Relaxed crystal structures

CsLaO2 (P63/mmc), relaxed in PBEsol:
{"group": "P6_3/mmc", "cell": {"a": 3.736, "c": 13.563}, "sites": [["Cs", "2d", "1/3", "2/3", 0.75], ["La", "2a", 0, 0, 0], ["O", "4f", "1/3", "2/3", 0.0859]]}
